Relaxed surfaces of MgHf4N5 (I4/m)

Miller indices refer to the conventional cell with roughly a = 7.1 Å, c = 4.5 Å. A slab's termination, or an adsorbate's site, needn't be the most stable one. Unless it was free, the lattice is the bulk crystal's, which may come from another functional.

A (001) slab with H added as an adsorbate (1 H, 16 Hf, 4 Mg and 20 N atoms), relaxed in r2SCAN with the first 20 atoms held:
41
Lattice="7.1146 0 0 0 7.1146 0 0 0 21.7207" pbc="T T F"
N 4.961 0.705 6.233
N 0.705 2.154 6.233
N 3.557 3.557 6.204
N 6.41 4.961 6.233
N 2.154 6.41 6.233
Mg 0 0 6.27
Hf 2.809 1.418 6.362
Hf 5.696 2.809 6.362
Hf 1.418 4.305 6.362
Hf 4.305 5.696 6.362
N 2.871 1.455 8.422
N 5.66 2.871 8.422
N 1.455 4.243 8.422
N 4.243 5.66 8.422
N 0 0 8.513
Mg 3.557 3.557 8.485
Hf 5.016 0.719 8.552
Hf 0.719 2.099 8.552
Hf 6.395 5.016 8.552
Hf 2.099 6.395 8.552
Hf 2.849 1.446 10.681
Hf 5.65 2.809 10.676
N 3.558 3.557 10.709
Hf 1.455 4.277 10.674
Hf 4.293 5.706 10.681
Mg 7.086 0.014 10.768
N 4.994 0.695 10.803
N 0.689 2.11 10.818
N 6.424 5.006 10.814
N 2.111 6.421 10.807
Hf 0.738 2.136 12.877
Hf 6.359 4.988 12.874
Hf 2.133 6.368 12.872
N 0.019 0 12.989
N 2.835 1.401 12.956
N 5.714 2.868 12.963
Mg 3.558 3.567 12.966
N 1.395 4.264 12.976
N 4.257 5.705 12.951
Hf 4.955 0.767 13.113
H 4.987 0.719 15.015

A (001) slab with H added as an adsorbate (1 H, 16 Hf, 4 Mg and 20 N atoms), relaxed in r2SCAN with the first 20 atoms held:
41
Lattice="7.1146 0 0 0 7.1146 0 0 0 21.7207" pbc="T T F"
N 4.961 0.705 6.233
N 0.705 2.154 6.233
N 3.557 3.557 6.204
N 6.41 4.961 6.233
N 2.154 6.41 6.233
Mg 0 0 6.27
Hf 2.809 1.418 6.362
Hf 5.696 2.809 6.362
Hf 1.418 4.305 6.362
Hf 4.305 5.696 6.362
N 2.871 1.455 8.422
N 5.66 2.871 8.422
N 1.455 4.243 8.422
N 4.243 5.66 8.422
N 0 0 8.513
Mg 3.557 3.557 8.485
Hf 5.016 0.719 8.552
Hf 0.719 2.099 8.552
Hf 6.395 5.016 8.552
Hf 2.099 6.395 8.552
Hf 2.827 1.441 10.679
Hf 5.653 2.813 10.674
N 3.557 3.557 10.683
Hf 1.462 4.302 10.674
Hf 4.288 5.673 10.679
Mg 0 0 10.787
N 0.683 2.109 10.817
N 6.431 5.005 10.817
N 4.999 0.696 10.855
N 2.116 6.418 10.855
N 2.819 1.486 12.852
Hf 0.734 2.135 12.874
Mg 3.557 3.557 12.929
Hf 6.38 4.979 12.874
N 4.296 5.629 12.852
Hf 4.902 0.731 13.015
N 5.701 2.842 12.998
N 1.414 4.273 12.998
Hf 2.213 6.384 13.015
N 0 0 13.065
H 3.557 0 14.61

A (001) slab with N added as an adsorbate (16 Hf, 4 Mg and 21 N atoms), relaxed in r2SCAN with the first 20 atoms held:
41
Lattice="7.1146 0 0 0 7.1146 0 0 0 21.7207" pbc="T T F"
N 4.961 0.705 6.233
N 0.705 2.154 6.233
N 3.557 3.557 6.204
N 6.41 4.961 6.233
N 2.154 6.41 6.233
Mg 0 0 6.27
Hf 2.809 1.418 6.362
Hf 5.696 2.809 6.362
Hf 1.418 4.305 6.362
Hf 4.305 5.696 6.362
N 2.871 1.455 8.422
N 5.66 2.871 8.422
N 1.455 4.243 8.422
N 4.243 5.66 8.422
N 0 0 8.513
Mg 3.557 3.557 8.485
Hf 5.016 0.719 8.552
Hf 0.719 2.099 8.552
Hf 6.395 5.016 8.552
Hf 2.099 6.395 8.552
Mg 0 0 10.649
Hf 2.832 1.441 10.677
Hf 5.674 2.832 10.677
N 3.557 3.557 10.712
Hf 1.441 4.282 10.677
Hf 4.282 5.674 10.677
N 4.973 0.701 10.823
N 0.701 2.142 10.823
N 6.414 4.973 10.823
N 2.142 6.414 10.823
N 0 0 12.597
Hf 5.011 0.729 12.946
Hf 0.729 2.103 12.946
Hf 6.386 5.011 12.946
Hf 2.103 6.386 12.946
N 2.866 1.398 12.98
N 5.717 2.866 12.98
Mg 3.557 3.557 12.958
N 1.398 4.249 12.98
N 4.249 5.717 12.98
N 0 0 14.05

A (001) slab with N added as an adsorbate (16 Hf, 4 Mg and 21 N atoms), relaxed in r2SCAN with the first 20 atoms held:
41
Lattice="7.1146 0 0 0 7.1146 0 0 0 21.7207" pbc="T T F"
N 4.961 0.705 6.233
N 0.705 2.154 6.233
N 3.557 3.557 6.204
N 6.41 4.961 6.233
N 2.154 6.41 6.233
Mg 0 0 6.27
Hf 2.809 1.418 6.362
Hf 5.696 2.809 6.362
Hf 1.418 4.305 6.362
Hf 4.305 5.696 6.362
N 2.871 1.455 8.422
N 5.66 2.871 8.422
N 1.455 4.243 8.422
N 4.243 5.66 8.422
N 0 0 8.513
Mg 3.557 3.557 8.485
Hf 5.016 0.719 8.552
Hf 0.719 2.099 8.552
Hf 6.395 5.016 8.552
Hf 2.099 6.395 8.552
Mg 0.014 0.002 10.748
Hf 2.795 1.441 10.675
Hf 5.681 2.823 10.665
N 3.558 3.558 10.713
Hf 1.448 4.286 10.671
Hf 4.265 5.662 10.672
N 4.998 0.691 10.802
N 0.683 2.118 10.831
N 6.414 4.994 10.798
N 2.109 6.414 10.832
Hf 5.04 0.727 12.859
N 2.971 1.51 12.906
Hf 6.375 4.973 12.858
N 7.04 7.062 12.935
Hf 0.77 2.14 12.992
N 5.749 2.847 12.99
Mg 3.586 3.614 12.957
N 1.405 4.284 12.994
N 4.269 5.725 12.974
Hf 2.125 6.413 12.982
N 2.195 1.081 14.14

A (001) slab (16 Hf, 4 Mg and 20 N atoms), relaxed in r2SCAN with the first 20 atoms held:
40
Lattice="7.1146 0 0 0 7.1146 0 0 0 21.7207" pbc="T T F"
N 4.961 0.705 6.233
N 0.705 2.154 6.233
N 3.557 3.557 6.204
N 6.41 4.961 6.233
N 2.154 6.41 6.233
Mg 0 0 6.27
Hf 2.809 1.418 6.362
Hf 5.696 2.809 6.362
Hf 1.418 4.305 6.362
Hf 4.305 5.696 6.362
N 2.871 1.455 8.422
N 5.66 2.871 8.422
N 1.455 4.243 8.422
N 4.243 5.66 8.422
N 0 0 8.513
Mg 3.557 3.557 8.485
Hf 5.016 0.719 8.552
Hf 0.719 2.099 8.552
Hf 6.395 5.016 8.552
Hf 2.099 6.395 8.552
Mg 0 0 10.732
Hf 2.841 1.459 10.665
Hf 5.656 2.841 10.665
N 3.557 3.557 10.712
Hf 1.459 4.274 10.665
Hf 4.274 5.656 10.665
N 5.012 0.689 10.805
N 0.689 2.103 10.805
N 6.426 5.012 10.805
N 2.103 6.426 10.805
Hf 4.977 0.747 12.862
Hf 0.747 2.138 12.862
Mg 3.557 3.557 12.947
Hf 6.368 4.977 12.862
Hf 2.138 6.368 12.862
N 0 0 13.02
N 2.853 1.403 12.986
N 5.712 2.853 12.986
N 1.403 4.261 12.986
N 4.261 5.712 12.986

A (001) slab (16 Hf, 4 Mg and 20 N atoms), relaxed in RPBE:
40
Lattice="7.1975 0 0 0 7.1975 0 0 0 21.7949" pbc="T T F"
N 3.599 3.599 7.443
Mg 0 0 7.516
N 5.014 0.712 7.475
N 0.712 2.184 7.475
N 6.485 5.014 7.475
N 2.184 6.485 7.475
Hf 2.845 1.435 7.62
Hf 5.762 2.845 7.62
Hf 1.435 4.353 7.62
Hf 4.353 5.762 7.62
N 2.903 1.469 9.703
N 5.729 2.903 9.703
N 1.469 4.295 9.703
N 4.295 5.729 9.703
N 0 0 9.788
Hf 5.075 0.725 9.823
Hf 0.725 2.122 9.823
Mg 3.599 3.599 9.759
Hf 6.472 5.075 9.823
Hf 2.122 6.472 9.823
Mg 0 0 12.036
Hf 2.874 1.477 11.972
Hf 5.721 2.874 11.972
N 3.599 3.599 12.007
Hf 1.477 4.324 11.972
Hf 4.324 5.721 11.972
N 5.068 0.696 12.092
N 0.696 2.13 12.092
N 6.502 5.068 12.092
N 2.13 6.502 12.092
Hf 5.034 0.754 14.175
Hf 0.754 2.163 14.175
Hf 6.444 5.034 14.175
Hf 2.163 6.444 14.175
N 2.887 1.415 14.32
N 5.783 2.887 14.32
Mg 3.599 3.599 14.278
N 1.415 4.311 14.32
N 4.311 5.783 14.32
N 0 0 14.352

A (001) slab with N added as an adsorbate (16 Hf, 4 Mg and 21 N atoms), relaxed in RPBE with the first 20 atoms held:
41
Lattice="7.1975 0 0 0 7.1975 0 0 0 21.7949" pbc="T T F"
N 5.014 0.712 6.225
N 0.712 2.184 6.225
N 3.599 3.599 6.193
N 6.485 5.014 6.225
N 2.184 6.485 6.225
Mg 0 0 6.266
Hf 2.845 1.435 6.37
Hf 5.762 2.845 6.37
Hf 1.435 4.353 6.37
Hf 4.353 5.762 6.37
N 0 0 8.538
N 2.903 1.469 8.453
N 5.729 2.903 8.453
Mg 3.599 3.599 8.509
N 1.469 4.295 8.453
N 4.295 5.729 8.453
Hf 5.075 0.725 8.573
Hf 0.725 2.122 8.573
Hf 6.472 5.075 8.573
Hf 2.122 6.472 8.573
Hf 2.858 1.454 10.717
Hf 5.727 2.886 10.723
Hf 1.46 4.367 10.734
Hf 4.335 5.733 10.724
N 5.049 0.711 10.839
N 0.699 2.144 10.838
N 3.598 3.6 10.764
Mg 0.001 7.181 10.797
N 6.489 5.063 10.873
N 2.146 6.507 10.868
Hf 5.032 0.75 12.923
Hf 0.734 2.093 12.914
N 7.136 0.084 13.013
Mg 3.661 3.567 13.033
N 1.523 4.18 13.026
Hf 6.489 5.05 13.05
N 2.878 1.376 13.065
N 5.794 2.88 13.059
N 4.336 5.78 13.076
Hf 2.172 6.425 13.052
N 1.085 5.02 14.222

A (001) slab with N added as an adsorbate (16 Hf, 4 Mg and 21 N atoms), relaxed in RPBE with the first 20 atoms held:
41
Lattice="7.1975 0 0 0 7.1975 0 0 0 21.7949" pbc="T T F"
N 5.014 0.712 6.225
N 0.712 2.184 6.225
N 3.599 3.599 6.193
N 6.485 5.014 6.225
N 2.184 6.485 6.225
Mg 0 0 6.266
Hf 2.845 1.435 6.37
Hf 5.762 2.845 6.37
Hf 1.435 4.353 6.37
Hf 4.353 5.762 6.37
N 0 0 8.538
N 2.903 1.469 8.453
N 5.729 2.903 8.453
Mg 3.599 3.599 8.509
N 1.469 4.295 8.453
N 4.295 5.729 8.453
Hf 5.075 0.725 8.573
Hf 0.725 2.122 8.573
Hf 6.472 5.075 8.573
Hf 2.122 6.472 8.573
Mg 0 0 10.698
Hf 2.867 1.459 10.729
Hf 5.739 2.867 10.729
Hf 1.459 4.33 10.729
Hf 4.33 5.739 10.729
N 3.599 3.599 10.763
N 5.029 0.709 10.868
N 0.709 2.169 10.868
N 6.489 5.029 10.868
N 2.169 6.489 10.868
N 0 0 12.675
Hf 5.066 0.736 13.013
Hf 0.736 2.131 13.013
Mg 3.599 3.599 13.036
Hf 6.462 5.066 13.013
Hf 2.131 6.462 13.013
N 2.899 1.411 13.066
N 5.786 2.899 13.066
N 1.411 4.299 13.066
N 4.299 5.786 13.066
N 0 0 14.144

A (001) slab with N added as an adsorbate (16 Hf, 4 Mg and 21 N atoms), relaxed in RPBE with the first 20 atoms held:
41
Lattice="7.1975 0 0 0 7.1975 0 0 0 21.7949" pbc="T T F"
N 5.014 0.712 6.225
N 0.712 2.184 6.225
N 3.599 3.599 6.193
N 6.485 5.014 6.225
N 2.184 6.485 6.225
Mg 0 0 6.266
Hf 2.845 1.435 6.37
Hf 5.762 2.845 6.37
Hf 1.435 4.353 6.37
Hf 4.353 5.762 6.37
N 0 0 8.538
N 2.903 1.469 8.453
N 5.729 2.903 8.453
Mg 3.599 3.599 8.509
N 1.469 4.295 8.453
N 4.295 5.729 8.453
Hf 5.075 0.725 8.573
Hf 0.725 2.122 8.573
Hf 6.472 5.075 8.573
Hf 2.122 6.472 8.573
N 3.599 3.599 10.743
Hf 2.825 1.495 10.762
Hf 5.795 2.861 10.767
Hf 1.402 4.337 10.767
Hf 4.372 5.702 10.762
Mg 0 0 10.912
N 5.054 0.682 10.88
N 0.72 2.161 10.874
N 6.477 5.036 10.874
N 2.143 6.516 10.88
N 5.659 2.791 12.887
N 1.538 4.407 12.887
Hf 5.043 0.726 12.977
Mg 3.599 3.599 13.015
Hf 2.155 6.471 12.977
N 2.89 1.409 13.082
N 4.308 5.788 13.082
N 0 0 13.252
Hf 0.674 2.297 13.42
Hf 6.523 4.9 13.42
N 0 3.599 14.782

A (310) slab with Hf16N20 beyond the crystal's formula (40 Hf, 6 Mg and 50 N atoms), relaxed in r2SCAN:
96
Lattice="8.9609 0 0 2.2402 11.2491 0 0 0 24.0635" pbc="T T F"
N 6.714 4.523 7.339
N 8.967 2.228 7.5
N 4.475 2.253 7.487
N 2.245 4.497 7.48
N 2.237 0.053 7.595
N 6.72 0.144 7.601
Hf 2.248 2.255 7.627
N 8.964 6.589 7.569
N 4.478 6.694 7.557
Hf 2.194 6.825 7.626
Hf 6.757 6.799 7.638
N 2.381 8.996 7.613
Mg 4.483 8.971 7.59
N 6.58 9.014 7.608
Hf 6.777 11.125 7.578
Hf 11.142 11.128 7.586
Hf 6.709 2.316 7.663
Hf 4.515 4.531 7.677
Hf 8.923 4.484 7.681
N 4.477 0.011 9.696
N 2.24 2.249 9.714
N 6.722 2.191 9.745
N 4.388 4.52 9.747
N 9.051 4.5 9.744
N 2.237 6.756 9.731
N 6.724 6.811 9.74
N 2.243 11.243 9.703
Hf 4.517 2.295 9.793
Hf 8.924 2.277 9.801
Mg 2.232 4.53 9.782
Hf 4.524 6.743 9.799
Hf 8.921 6.779 9.752
Hf 2.2 8.996 9.805
Hf 6.758 9.019 9.8
Hf 4.481 11.194 9.82
Hf 8.959 11.157 9.793
N 4.478 8.981 9.853
N 8.961 8.971 9.912
Hf 6.722 2.328 11.921
N 2.24 0 12.032
Mg 4.504 0.007 12.031
N 6.721 0 12.032
N 4.481 2.223 12.028
N 8.962 2.223 12.025
Hf 2.237 2.279 11.973
N 2.241 4.483 11.983
Hf 4.514 4.536 11.979
Hf 8.933 4.554 12.025
Hf 6.749 6.695 12.038
N 8.963 6.746 11.993
N 2.239 9.026 12.035
N 6.72 9.026 12.038
Mg 11.178 11.242 12.032
N 6.718 4.503 12.071
Hf 2.207 6.713 12.084
N 4.479 6.766 12.081
Hf 8.959 8.921 12.142
Hf 4.484 8.97 12.09
Hf 2.24 0.055 14.244
N 2.243 2.268 14.21
N 6.721 2.278 14.151
Hf 6.722 0.093 14.271
Hf 8.924 2.23 14.264
Hf 4.52 2.253 14.258
N 8.958 4.438 14.323
Hf 2.197 4.506 14.264
N 4.484 4.493 14.332
Hf 6.76 4.47 14.312
N 2.333 6.73 14.317
Mg 4.489 6.719 14.282
N 6.63 6.749 14.319
Hf 2.204 8.954 14.271
N 4.481 9 14.349
Hf 6.757 8.973 14.263
N 8.959 9.058 14.319
N 4.478 0.006 14.36
N 2.244 11.238 14.368
Hf 4.527 4.424 16.437
Hf 8.925 4.45 16.426
Hf 2.205 6.718 16.387
Hf 6.758 6.765 16.382
Hf 8.972 8.933 16.401
Hf 4.472 8.994 16.437
Hf 4.539 0.121 16.478
Hf 8.904 0.124 16.486
N 9.101 2.235 16.455
Mg 2.238 2.278 16.473
N 4.34 2.253 16.451
N 2.242 4.555 16.506
N 6.717 4.66 16.495
N 8.961 11.105 16.463
N 4.484 11.196 16.468
N 4.475 6.752 16.584
N 2.246 8.997 16.576
N 6.715 9.021 16.563
N 8.967 6.726 16.724

A (310) slab with Hf8N10 beyond the crystal's formula (40 Hf, 8 Mg and 50 N atoms), relaxed in r2SCAN:
98
Lattice="8.9609 0 0 2.2402 11.2491 0 0 0 24.0635" pbc="T T F"
N 4.479 2.249 7.443
N 8.961 2.223 7.443
N 2.243 4.511 7.52
N 6.718 4.536 7.519
N 8.964 6.602 7.54
N 4.478 6.702 7.519
N 2.242 0.04 7.585
N 6.718 0.132 7.604
Hf 2.247 2.236 7.621
Hf 6.713 2.287 7.625
Hf 6.78 6.842 7.634
Hf 2.184 6.852 7.634
N 2.379 9.004 7.599
Mg 4.481 8.976 7.566
N 6.582 9.01 7.6
Hf 6.772 11.127 7.574
Hf 11.148 11.133 7.575
Hf 4.471 4.54 7.652
Hf 8.971 4.486 7.667
N 2.241 2.262 9.718
N 6.719 2.276 9.716
N 4.476 4.517 9.74
N 8.966 4.504 9.747
N 2.239 11.241 9.701
N 6.722 11.245 9.697
Hf 8.964 2.235 9.783
Hf 4.477 2.255 9.776
Mg 2.235 4.524 9.785
Mg 6.726 4.531 9.783
N 2.242 6.743 9.752
N 6.72 6.741 9.752
Hf 4.481 6.787 9.793
Hf 8.961 6.823 9.775
Hf 2.208 9.013 9.797
N 4.48 8.987 9.846
Hf 6.753 9.011 9.798
Hf 4.481 11.187 9.812
Hf 8.96 11.167 9.788
N 8.961 8.991 9.909
Hf 6.718 2.264 11.936
N 2.24 0 12.032
Mg 4.488 0.002 12.03
N 6.721 0 12.032
N 4.482 2.201 12.029
N 8.959 2.202 12.029
Hf 2.242 2.264 11.961
N 2.239 4.481 11.957
Hf 4.482 4.524 12.024
N 6.722 4.486 11.962
Hf 8.959 4.52 12.034
Hf 2.238 6.725 12.039
Hf 6.722 6.729 12.03
N 2.239 9.048 12.034
N 6.722 9.047 12.034
Mg 11.193 11.247 12.034
N 4.481 6.768 12.106
N 8.96 6.763 12.102
Hf 4.479 8.985 12.103
Hf 8.963 8.985 12.127
N 2.241 2.262 14.218
N 6.72 2.258 14.154
Hf 2.24 0.062 14.252
Hf 6.721 0.082 14.276
Hf 4.513 2.236 14.267
Hf 8.929 2.238 14.265
Hf 6.72 4.426 14.289
Hf 2.24 4.462 14.271
N 4.479 4.506 14.311
N 8.961 4.508 14.312
N 2.245 6.732 14.324
Mg 4.485 6.725 14.278
N 6.716 6.745 14.316
Mg 8.955 6.718 14.28
Hf 2.243 8.994 14.288
N 4.479 8.987 14.346
Hf 6.717 9.014 14.281
N 8.962 8.973 14.347
N 4.482 0.008 14.363
N 8.96 0.004 14.366
Hf 4.537 4.397 16.429
Hf 8.902 4.407 16.429
Hf 2.25 6.709 16.412
Hf 6.71 6.763 16.397
Hf 4.474 9.013 16.443
Hf 8.968 8.963 16.439
Hf 4.534 0.116 16.488
Hf 8.909 0.122 16.49
N 4.341 2.245 16.464
N 9.1 2.239 16.463
Mg 2.24 2.273 16.498
N 2.242 4.547 16.545
N 6.717 4.647 16.523
N 4.478 6.738 16.544
N 8.964 6.714 16.545
N 8.964 11.117 16.459
N 4.478 11.209 16.478
N 2.241 9 16.621
N 6.72 9.026 16.62

A (310) slab with Hf2MgN5 beyond the crystal's formula (38 Hf, 10 Mg and 50 N atoms), relaxed in r2SCAN:
98
Lattice="8.9609 0 0 2.2402 11.2491 0 0 0 24.0635" pbc="T T F"
N 8.965 2.265 7.488
N 2.237 4.518 7.526
N 6.726 4.476 7.526
N 4.466 6.702 7.526
N 8.973 6.653 7.506
Mg 4.613 9.122 7.516
Mg 8.832 9.142 7.518
N 2.098 0.077 7.615
N 6.862 0.083 7.623
Hf 2.311 2.159 7.633
Hf 6.645 2.174 7.632
N 4.478 2.428 7.564
Hf 2.222 6.844 7.648
Hf 6.741 6.765 7.65
N 6.728 8.794 7.638
N 2.227 9.002 7.555
Hf 2.239 11.176 7.608
Hf 4.462 4.539 7.674
Hf 8.977 4.472 7.657
N 2.241 2.259 9.721
N 6.718 2.254 9.722
N 4.473 4.524 9.748
N 8.967 4.49 9.741
Hf 6.722 9.085 9.722
N 8.958 0.007 9.763
Hf 4.474 2.155 9.809
Hf 8.967 2.232 9.804
Mg 2.253 4.501 9.793
Mg 6.706 4.493 9.79
N 2.241 6.747 9.759
N 6.719 6.731 9.78
Hf 4.48 6.816 9.808
Hf 8.961 6.782 9.802
Hf 2.238 9.032 9.817
N 4.483 8.993 9.776
N 8.956 8.99 9.782
Hf 4.553 11.202 9.798
Hf 8.885 11.202 9.795
N 4.482 0.003 9.902
N 2.24 0 12.032
N 6.721 0 12.032
Mg 8.956 0.012 11.999
Hf 2.238 2.234 11.974
N 4.482 2.223 12.036
N 8.96 2.237 12.05
Hf 6.723 2.251 11.981
N 2.239 4.482 11.975
N 6.723 4.476 11.955
Hf 8.955 4.536 12.03
Hf 2.234 6.721 11.993
Hf 6.727 6.713 12.033
N 2.239 9.026 12.028
N 6.722 9.012 12.014
Hf 4.487 4.528 12.071
N 4.481 6.767 12.089
N 8.959 6.773 12.108
Hf 4.482 9.015 12.09
Hf 8.958 8.998 12.082
Mg 6.725 11.238 12.064
Hf 4.483 2.217 14.247
N 2.239 11.246 14.162
Hf 2.167 0.047 14.265
Hf 6.796 0.048 14.269
Hf 8.96 2.164 14.342
N 2.237 2.256 14.287
N 6.726 2.259 14.281
Hf 2.24 4.433 14.256
N 4.479 4.503 14.304
Hf 6.72 4.467 14.262
N 8.962 4.518 14.284
N 2.248 6.725 14.315
Mg 4.468 6.748 14.27
N 6.715 6.759 14.322
Mg 8.975 6.756 14.273
N 4.479 8.99 14.342
Hf 6.715 9.017 14.26
N 8.963 8.995 14.341
Hf 2.246 9.094 14.255
N 6.723 11.242 14.301
N 8.953 2.455 16.425
Hf 4.498 4.405 16.415
Hf 8.941 4.484 16.414
Hf 2.259 6.711 16.389
Hf 6.705 6.777 16.407
Hf 4.41 9.09 16.431
Hf 9.037 9.076 16.432
N 4.622 11.172 16.449
N 8.819 11.167 16.441
Hf 4.482 0.073 16.455
Mg 2.108 2.127 16.548
Mg 6.85 2.107 16.545
N 4.493 2.248 16.508
N 2.255 4.547 16.537
N 4.484 6.731 16.538
N 8.955 6.774 16.538
N 2.243 8.821 16.5
N 6.709 4.596 16.557
N 6.717 8.985 16.575

A (310) slab with Hf24N30 beyond the crystal's formula (40 Hf, 4 Mg and 50 N atoms), relaxed in r2SCAN:
94
Lattice="8.9609 0 0 2.2402 11.2491 0 0 0 24.0635" pbc="T T F"
N 6.718 4.476 7.313
N 4.477 2.257 7.492
N 8.965 2.259 7.5
N 2.245 4.494 7.463
Hf 6.729 11.047 7.544
N 6.725 0.147 7.586
N 2.236 0.151 7.603
Hf 2.242 2.28 7.61
Hf 6.72 2.284 7.63
N 4.485 6.596 7.605
N 8.952 6.59 7.585
Hf 2.25 6.894 7.615
Hf 6.714 6.899 7.621
Hf 2.233 11.035 7.552
Hf 4.535 4.52 7.67
Hf 8.907 4.522 7.656
N 2.243 8.991 7.669
N 6.717 9.006 7.662
N 4.48 0.008 9.674
N 2.24 2.249 9.707
N 6.723 2.176 9.724
N 4.395 4.508 9.743
N 9.046 4.5 9.731
N 2.241 6.766 9.728
N 6.72 6.833 9.73
Hf 8.924 6.802 9.738
N 2.241 11.243 9.678
Hf 4.518 2.269 9.774
Hf 8.925 2.274 9.771
Mg 2.236 4.545 9.754
Hf 4.518 6.793 9.771
Hf 2.234 9.001 9.792
Hf 6.726 9.03 9.786
Hf 8.962 11.141 9.761
Hf 4.48 11.154 9.752
N 4.479 8.984 9.959
N 8.962 8.976 9.953
Hf 2.234 2.271 11.93
Hf 6.728 2.315 11.909
N 2.24 0 12.032
Mg 4.494 0.007 12.034
N 6.721 0 12.032
N 4.478 2.229 11.999
N 8.965 2.227 11.995
N 2.243 4.485 11.99
Hf 4.518 4.535 11.98
Hf 8.93 4.558 12.017
Hf 6.752 6.691 12.046
N 8.963 6.749 11.99
Mg 11.188 11.243 12.029
N 6.718 4.5 12.074
Hf 2.203 6.714 12.083
N 4.477 6.764 12.074
N 2.243 9.02 12.065
Hf 4.487 8.978 12.133
N 6.717 9.022 12.068
Hf 8.954 8.934 12.155
N 2.241 2.265 14.105
N 6.72 2.273 14.111
Hf 2.241 0.095 14.312
Hf 6.72 0.109 14.302
Hf 4.486 2.248 14.271
Hf 8.956 2.219 14.278
Hf 6.757 4.447 14.326
N 8.961 4.417 14.333
Hf 2.202 4.456 14.293
N 4.48 4.483 14.335
N 2.325 6.741 14.32
Mg 4.485 6.704 14.31
N 6.635 6.749 14.333
Hf 2.203 8.98 14.29
Hf 6.757 8.975 14.293
N 8.959 9.074 14.339
N 4.479 0.007 14.386
N 4.48 9 14.357
N 2.241 11.241 14.389
N 8.965 2.243 16.402
N 4.477 2.258 16.395
Hf 8.968 4.35 16.442
Hf 4.471 4.355 16.448
Hf 2.186 6.729 16.394
Hf 6.774 6.727 16.407
Hf 8.962 8.965 16.434
Hf 4.488 0.214 16.512
Hf 8.952 0.203 16.519
N 2.236 4.653 16.458
N 6.73 4.659 16.479
Hf 4.478 8.969 16.453
N 4.484 11.098 16.46
N 8.956 11.102 16.477
N 4.476 6.755 16.601
N 2.243 8.992 16.572
N 6.717 8.99 16.564
N 8.963 6.773 16.751

A (310) slab with Hf4MgN3 beyond the crystal's formula (40 Hf, 10 Mg and 48 N atoms), relaxed in r2SCAN:
98
Lattice="4.4804 0 0 0 22.4982 0 0 0 24.0635" pbc="T T F"
N 0 2.294 7.437
N 2.24 13.459 7.431
N 2.24 0.039 7.461
N 2.24 4.552 7.545
N 0 6.738 7.512
Mg 0 8.99 7.528
N 0 11.25 7.514
N 0 15.744 7.53
N 2.24 17.974 7.451
Mg 2.24 20.255 7.468
Hf 0 0.145 7.574
N 2.24 8.999 7.564
Hf 2.24 11.22 7.605
Hf 0 13.513 7.633
Hf 0 17.885 7.622
Hf 2.24 2.29 7.653
Hf 0 4.505 7.681
Hf 2.24 6.773 7.658
Hf 2.24 15.737 7.666
N 0 13.527 9.737
Hf 2.24 18.034 9.747
N 0 0.002 9.817
Hf 0 2.221 9.775
N 2.24 2.294 9.766
N 0 4.525 9.779
Mg 2.24 4.513 9.823
N 2.24 6.737 9.785
Hf 0 6.791 9.802
N 0 8.986 9.8
Hf 2.24 9.032 9.798
Hf 0 11.197 9.805
N 2.24 11.254 9.775
Hf 2.24 13.494 9.775
Mg 0 15.752 9.808
N 2.24 15.751 9.764
N 0 17.965 9.76
N 2.24 20.247 9.781
Hf 0 20.305 9.817
Hf 2.24 22.452 9.765
Mg 0 0 12.032
N 2.24 0 12.032
Hf 2.24 2.239 12.005
N 2.24 4.475 11.995
N 2.24 9.043 12.03
N 0 11.249 12.032
Mg 2.24 11.249 12.032
Hf 0 13.488 11.977
N 2.24 13.455 12.033
N 0 15.727 11.966
Hf 2.24 15.776 12.008
Hf 0 17.97 12.008
N 0 20.272 12.007
N 0 2.226 12.057
Hf 0 4.528 12.056
Hf 2.24 6.722 12.055
N 0 6.771 12.097
Hf 0 9.01 12.087
N 2.24 18.024 12.068
Hf 2.24 20.259 12.059
N 0 -0.002 14.246
Hf 0 2.193 14.246
Mg 2.24 17.985 14.241
Hf 2.24 0.046 14.299
N 2.24 2.252 14.282
N 0 4.534 14.304
Hf 2.24 4.464 14.317
Mg 0 6.746 14.255
N 2.24 6.748 14.299
N 0 8.971 14.327
Hf 2.24 9.004 14.289
N 2.24 11.244 14.288
Hf 0 11.302 14.259
N 0 13.512 14.263
Hf 2.24 13.466 14.266
Hf 0 15.707 14.262
N 2.24 15.761 14.279
N 0 17.973 14.284
N 2.24 20.204 14.298
Hf 0 20.277 14.289
Hf 0 4.613 16.442
Hf 2.24 6.761 16.398
Hf 0 8.985 16.431
Hf 2.24 15.725 16.406
Hf 0 17.994 16.382
Hf 2.24 20.208 16.41
N 0 6.755 16.534
Hf 2.24 11.278 16.459
Mg 0 13.508 16.536
N 2.24 13.499 16.5
N 2.24 17.946 16.518
Hf 0 22.353 16.489
Mg 2.24 2.243 16.595
N 2.24 4.524 16.613
N 2.24 9.04 16.632
N 0 11.248 16.55
N 0 15.76 16.552
N 0 20.205 16.626
N 2.24 22.459 16.603

A (001) slab with Cl added as an adsorbate (1 Cl, 16 Hf, 4 Mg and 20 N atoms), relaxed in r2SCAN with the first 20 atoms held:
41
Lattice="7.1146 0 0 0 7.1146 0 0 0 21.7207" pbc="T T F"
N 4.961 0.705 6.233
N 0.705 2.154 6.233
N 3.557 3.557 6.204
N 6.41 4.961 6.233
N 2.154 6.41 6.233
Mg 0 0 6.27
Hf 2.809 1.418 6.362
Hf 5.696 2.809 6.362
Hf 1.418 4.305 6.362
Hf 4.305 5.696 6.362
N 2.871 1.455 8.422
N 5.66 2.871 8.422
N 1.455 4.243 8.422
N 4.243 5.66 8.422
N 0 0 8.513
Mg 3.557 3.557 8.485
Hf 5.016 0.719 8.552
Hf 0.719 2.099 8.552
Hf 6.395 5.016 8.552
Hf 2.099 6.395 8.552
Hf 2.846 1.447 10.679
Hf 5.653 2.814 10.675
N 3.557 3.557 10.706
Hf 1.454 4.276 10.672
Hf 4.289 5.695 10.678
Mg 7.089 0.011 10.768
N 4.994 0.696 10.833
N 0.691 2.111 10.816
N 6.423 5.003 10.813
N 2.111 6.42 10.805
N 2.832 1.4 12.939
Hf 0.74 2.133 12.876
N 5.715 2.869 12.943
Hf 6.36 4.985 12.874
N 4.254 5.702 12.938
Hf 2.133 6.367 12.87
Mg 3.556 3.565 12.97
N 1.394 4.261 12.971
N 0.022 7.11 12.972
Hf 4.96 0.761 13.095
Cl 4.994 0.721 15.536
